Relaxed structures: amorphous In65Sn24Ga11 oxide

A learned potential made each cell by melting and quenching, and DFT then relaxed it at 0 K.

A cell of the glass, with its volume free (Ga4In24O60Sn9), relaxed in r2SCAN+rVV10:
97
Lattice="10.9065 0 0 0 10.9065 0 0 0 10.9065" pbc="T T T"
O 8.952 1.062 0.012
O 0.879 7.429 0.514
O 4.512 4.284 0.58
O 0.292 10.312 0.663
O 8.554 8.12 0.8
In 4.268 0.73 0.872
Sn 8.429 6.156 0.918
O 6.211 1.827 0.965
O 8.034 3.978 0.975
In 6.537 8.776 1.095
O 3.184 9.864 1.197
O 2.548 2.195 1.315
O 1.549 5.099 1.467
O 6.466 5.975 1.458
O 10.446 2.826 1.743
Sn 6.144 3.765 1.651
In 9.629 9.777 1.908
O 7.674 10.192 2.163
Sn 3.119 4.086 2.25
Ga 6.742 0.776 2.47
O 9.473 5.842 2.592
In 0.794 6.755 2.562
O 5.39 8.155 2.691
O 5.036 0.214 2.838
In 0.874 1.678 2.781
O 4.753 3.075 3.011
In 9.037 3.803 2.967
O 3.837 5.8 3.085
In 3.762 9.454 3.137
O 10.377 8.346 3.226
O 7.697 2.025 3.404
Sn 5.807 6.369 3.522
O 10.25 0.282 3.601
O 6.844 4.499 3.568
O 2.106 8.128 3.6
O 1.939 3.329 3.739
O 2.081 0.234 4.03
O 10.129 2.991 4.523
O 0.29 5.977 4.54
In 0.693 9.584 4.52
O 7.36 7.058 4.679
In 9.372 7.085 4.675
Sn 8.887 1.346 4.93
In 5.777 3.082 4.901
In 3.137 7.118 5.178
O 4.171 9.07 5.154
O 7.574 10.687 5.242
Sn 0.909 4.19 5.27
O 5.027 6.17 5.411
Ga 2.693 1.185 5.515
O 4.558 1.392 5.562
O 10.075 8.998 5.835
In 5.592 10.342 5.791
O 7.564 2.567 6.006
O 1.38 2.35 6.13
O 2.394 5.355 6.072
O 1.816 8.511 6.368
O 9.823 0.776 6.627
In 6.616 6.614 6.762
O 5.257 3.549 6.907
O 10.645 4.169 6.913
O 9.12 6.905 6.89
In 8.434 9.738 6.907
O 6.578 8.674 7.14
O 2.859 0.35 7.18
In 0.093 7.83 7.376
Sn 10.735 2.292 7.553
In 3.669 4.927 7.632
Ga 7.163 3.279 7.688
O 5.589 0.031 7.83
Ga 2.333 9.651 7.784
O 7.435 5.077 7.933
Sn 4.466 1.696 8.011
O 4.994 6.396 8.202
O 3.045 3.082 8.315
In 9.463 5.272 8.256
O 9.027 2.974 8.633
O 0.393 6.288 8.609
O 0.696 9.369 8.791
In 5.417 9.07 8.927
O 8.403 10.207 8.889
O 6.214 2.365 9.003
O 0.579 1.296 9.079
O 3.327 8.918 9.137
O 2.874 5.648 9.67
O 3.663 1.031 9.83
In 10.208 10.704 9.762
In 7.162 0.808 9.948
O 0.604 3.761 9.954
In 2.135 2.407 10.092
In 4.78 6.045 10.315
O 5.997 7.647 10.338
O 9.645 5.439 10.441
Sn 1.027 5.679 10.413
In 9.649 3.038 10.743
In 1.882 9.101 10.745
O 5.836 10.308 10.697

A cell of the glass, with its volume free (Ga4In24O60Sn9), relaxed in r2SCAN+rVV10:
97
Lattice="10.7983 0 0 0 10.7983 0 0 0 10.7983" pbc="T T T"
Sn 8.301 0.562 0.224
O 4.213 2.677 0.207
Sn 10.166 7.902 0.278
In 2.016 10.042 0.387
O 5.921 7.56 0.543
O 7.534 4.95 0.64
In 3.914 6.915 0.862
Sn 5.702 3.85 1.039
In 0.732 5.02 1.02
O 8.72 9.148 1.012
Ga 2.569 2.423 1.101
O 6.477 10.693 1.089
O 9.992 6.333 1.644
O 3.106 8.665 1.555
O 0.477 9 1.634
O 2.95 0.664 1.668
O 0.83 3 1.687
O 8.936 0.921 2.049
In 6.857 8.684 1.982
O 4.908 5.47 2.062
Ga 8.512 5.38 2.207
O 2.197 6.104 2.176
O 3.315 3.28 2.626
O 6.054 2.913 2.823
In 9.735 9.835 2.892
In 7.157 1.126 3.115
O 7.586 6.804 3.082
In 3.745 10.074 3.065
O 9.208 4.031 3.164
In 1.334 7.793 3.219
O 5.212 8.491 3.336
Ga 2.877 4.902 3.429
In 0.745 2.373 3.672
O 7.676 9.816 3.656
O 0.008 0.387 3.988
O 5.188 0.587 3.973
In 5.689 6.23 3.963
O 10.175 8.08 4.106
Sn 4.452 2.592 4.222
O 2.201 9.43 4.203
O 1.296 4.481 4.319
O 4.286 4.769 4.621
O 2.614 1.944 4.814
O 7.97 1.698 5.002
In 8.655 6.956 5.023
In 6.122 9.465 5.083
In 8.846 3.636 5.161
O 7.303 5.119 5.164
O 1.941 7.031 5.183
O 10.604 2.504 5.544
In 9.647 0.539 5.705
O 6.043 7.43 5.679
O 5.372 2.663 5.991
O 9.863 5.313 6.12
Sn 1.115 5.477 6.072
In 1.578 9.019 6.126
O 7.635 10.298 6.465
O 4.651 9.74 6.553
In 1.793 2.219 6.72
In 6.717 1.337 6.848
In 6.195 4.498 6.797
O 10.454 9.763 6.787
O 8.68 7.528 6.993
O 2.021 0.061 7.208
In 4.641 7.576 7.297
O 1.866 4.232 7.396
O 7.696 3.029 7.471
O 4.571 5.475 7.483
O 0.579 6.726 7.69
O 2.744 8.259 7.75
O 0.047 1.831 7.943
Sn 3.871 0.157 7.97
Sn 9.515 6.071 8.126
In 7.864 9.043 8.132
O 3.425 2.176 8.163
O 7.555 5.355 8.437
O 5.808 0.568 8.575
In 0.207 10.632 8.614
O 6.175 7.948 8.674
In 3.511 4.311 8.926
Ga 1.763 7.321 9.058
O 9.972 4.439 9.282
O 8.85 10.46 9.307
In 8.008 3.509 9.514
Sn 0.313 2.724 9.671
O 8.757 7.306 9.696
O 0.752 8.932 9.735
O 3.25 6.411 9.765
Sn 6.718 6.445 9.931
O 3.68 10.311 9.857
O 5.407 4.819 10.041
O 1.054 0.925 10.321
O 9.356 2.182 10.407
O 1.898 3.763 10.353
O 0.673 6.531 10.401
In 5.123 0.845 10.596
O 6.827 2.263 10.789

A cell of the glass, with its volume free (Ga4In24O60Sn9), relaxed in r2SCAN+rVV10:
97
Lattice="10.7759 0 0 0 10.7759 0 0 0 10.7759" pbc="T T T"
O 7.993 4.86 0.008
O 5.276 4.009 0.262
O 10.072 2.154 0.446
O 1.671 0.077 0.466
O 9.363 10.48 0.725
In 6.1 7.744 0.775
O 5.986 9.794 0.755
In 3.671 5.182 0.913
O 7.168 1.783 1.138
In 0.424 3.88 1.311
O 4.389 1.481 1.406
O 8.04 7.33 1.476
O 0.63 8.396 1.575
O 10.207 5.82 1.877
O 4.792 6.695 1.911
Sn 8.955 1.321 2.038
Sn 5.631 2.98 1.969
In 9.2 8.99 2.103
O 1.472 2.456 2.279
In 8.215 5.185 2.332
O 1.999 5.43 2.372
Sn 5.267 10.659 2.354
In 1.744 0.426 2.632
O 3.471 9.864 2.598
O 9.393 3.242 2.733
O 4.067 4.012 2.823
O 7.752 10.445 2.898
Sn 0.913 7.029 2.99
O 6.696 4.129 3.129
O 10.36 0.485 3.267
In 4.06 5.954 3.724
O 5.722 1.183 3.83
In 2.321 3.403 3.885
O 9.96 8.404 3.932
O 2.996 1.479 4.218
O 2.669 7.486 4.151
O 5.374 9.177 4.275
O 1.505 9.821 4.257
Ga 3.29 9.258 4.399
O 8.473 5.446 4.56
O 0.296 5.985 4.591
In 9.608 3.632 4.803
O 5.644 6.2 4.945
In 7.093 10.51 4.893
Sn 10.525 10.233 5.079
O 0.74 3.241 5.332
O 2.946 4.949 5.369
In 9.314 7.108 5.495
Ga 5.902 7.868 5.488
Sn 4.421 1.445 5.558
O 7.903 2.842 5.579
In 6.77 4.59 5.654
O 8.842 0.221 5.811
O 5.085 3.356 5.861
O 7.642 8.342 5.943
O 3.572 10.197 6.136
Sn 1.363 5.926 6.254
O 0.767 0.494 6.539
O 6.033 0.634 6.538
O 10.7 8.727 6.515
Ga 3.7 4.024 6.937
O 3.079 2.238 6.998
Sn 1.013 2.37 7.213
O 10.333 6.277 7.184
O 5.208 8.158 7.172
In 8.153 1.637 7.251
O 2.282 7.36 7.26
In 1.851 9.615 7.33
O 7.121 5.645 7.515
O 9.896 2.942 7.618
O 1.722 4.409 7.604
In 4.882 10.228 8.007
In 7.125 7.786 8.148
O 4.299 5.019 8.343
Ga 10.421 7.934 8.258
In 3.995 7.128 8.549
O 6.727 9.79 8.822
O 7.138 2.771 8.855
O 3.228 9.192 8.982
O 8.882 0.905 9.148
O 1.294 1.634 9.11
O 0.467 9.575 9.062
O 8.847 7.806 9.217
In 6.276 4.712 9.288
O 4.741 1.036 9.391
In 1.596 5.282 9.457
In 9.069 3.242 9.617
O 5.858 6.914 9.697
O 0.529 7.101 9.721
Sn 10.657 0.473 10.081
In 6.8 0.689 10.072
O 10.563 4.595 10.178
In 3.068 1.726 10.421
O 2.965 6.715 10.383
In 1.823 8.663 10.593
O 2.376 3.768 10.743
In 9.46 6.412 10.655

A cell of the glass, with its volume free (Ga4In24O60Sn9), relaxed in r2SCAN+rVV10:
97
Lattice="10.8534 0 0 0 10.8534 0 0 0 10.8534" pbc="T T T"
In 10.045 2.909 0.183
O 10.377 9.853 0.352
O 2.405 10.258 0.399
In 6.902 0.838 0.571
O 4.562 1.359 0.727
O 9.726 7.326 0.904
O 1.803 7.632 0.927
O 0.554 1.736 1.141
O 9.188 4.489 1.135
O 1.12 4.384 1.198
O 4.124 4.36 1.156
Sn 3.585 8.784 1.171
O 6.871 6.033 1.319
O 4.514 7.002 1.449
O 6.726 2.739 1.549
Sn 8.936 9.221 1.672
In 0.992 10.543 1.835
In 0.598 6.316 2.055
O 5.404 9.322 2.129
Sn 4.814 2.702 2.226
O 7.843 0.042 2.279
Ga 6.191 7.582 2.291
In 7.548 4.387 2.45
Sn 1.201 2.914 2.606
O 2.641 9.353 2.909
O 7.875 8.109 2.995
O 10.349 9.708 3.029
In 4.116 5.641 3.077
O 3.062 2.915 3.302
O 1.264 1.014 3.539
O 2.181 5.776 3.518
O 5.545 4.151 3.617
In 6.238 10.571 3.55
O 5.341 1.537 3.853
O 10.613 6.645 3.874
O 5.622 6.909 3.946
O 0.098 3.716 3.998
O 8.266 4.839 4.293
In 8.765 6.934 4.561
In 10.639 0.045 4.746
Ga 2.797 9.132 4.709
O 8.813 1.221 4.928
In 2.734 1.587 5.01
In 0.992 5.392 5.173
In 9.197 3.267 5.263
O 3.696 10.656 5.349
O 6.491 9.659 5.393
In 5.853 3.026 5.453
O 1.149 9.354 5.48
O 3.644 7.798 5.632
Sn 5.699 7.688 5.802
O 9.487 9.57 6.012
O 0.963 1.319 6.16
O 3.897 2.862 6.242
O 7.604 7.155 6.207
Sn 7.982 10.842 6.44
O 10.768 6.669 6.528
O 6.387 1.254 6.576
O 10.688 3.843 6.575
O 7.463 3.715 6.734
O 2.343 5.334 6.925
O 5.245 6.042 6.97
Sn 0.153 8.565 6.996
In 4.891 10.77 7.018
Ga 3.145 3.796 7.645
O 5.128 8.753 7.631
O 9.109 1.23 7.668
In 3.429 7.035 7.726
Sn 0.202 2.115 7.822
In 7.172 5.681 7.764
In 10.75 5.216 8.146
O 7.552 9.963 8.227
O 1.888 8.497 8.255
O 3.657 0.813 8.458
In 7.729 2.626 8.694
O 1.632 3.323 8.669
O 8.985 6.101 8.68
O 10.093 8.721 8.733
O 0.522 0.488 8.958
O 9.858 3.367 9.032
In 2.334 10.326 9.229
O 4.125 3.611 9.274
O 6.238 1.319 9.437
Sn 6.28 8.913 9.399
In 9.35 10.566 9.44
O 6.967 4.416 9.601
O 3.648 6.206 9.623
O 6.63 6.995 9.601
Ga 4.524 1.868 9.768
O 0.773 5.938 9.817
O 4.495 9.234 10.213
In 0.392 7.946 10.283
In 2.402 4.721 10.411
O 8.675 1.449 10.459
In 5.354 5.494 10.591
In 8.443 5.983 10.651
O 7.605 9.559 10.845
